Relaxed structures: AuSn2 with Ag on 1 of 8 Au sites and Pb on 8 of 16 Sn sites

The cell and atoms relaxed within their starting symmetry. The learned potential PET-MAD chose the sites of any additives.

The crystal (AgAu7Pb8Sn8), relaxed in r2SCAN:
24
Lattice="7.0646 -0.0672 0.0128 -0.0681 7.214 -0.0629 0.0242 -0.1083 12.4114" pbc="T T T"
Pb 4.607 1.827 0.775
Ag 0.194 0.774 1.225
Sn 6.008 5.297 1.155
Au 3.452 4.364 1.516
Sn 0.952 3.359 1.975
Pb 2.658 7.034 2.34
Pb 6.221 7.003 3.851
Pb 4.496 3.251 4.04
Au 0.067 4.374 4.421
Au 3.735 0.652 5.034
Sn 2.543 5.316 5.097
Pb 1.143 1.894 5.391
Pb 5.904 5.113 6.921
Sn 4.539 1.687 7.476
Au 3.342 6.273 7.61
Au -0.003 2.747 7.935
Sn 2.541 3.713 8.28
Pb 0.777 -0.014 8.467
Sn 4.383 0.038 10.144
Sn 6.03 3.758 10.329
Au 3.513 2.677 10.693
Sn 0.942 1.781 11.128
Au 6.764 6.323 11.08
Pb 2.376 5.285 11.438
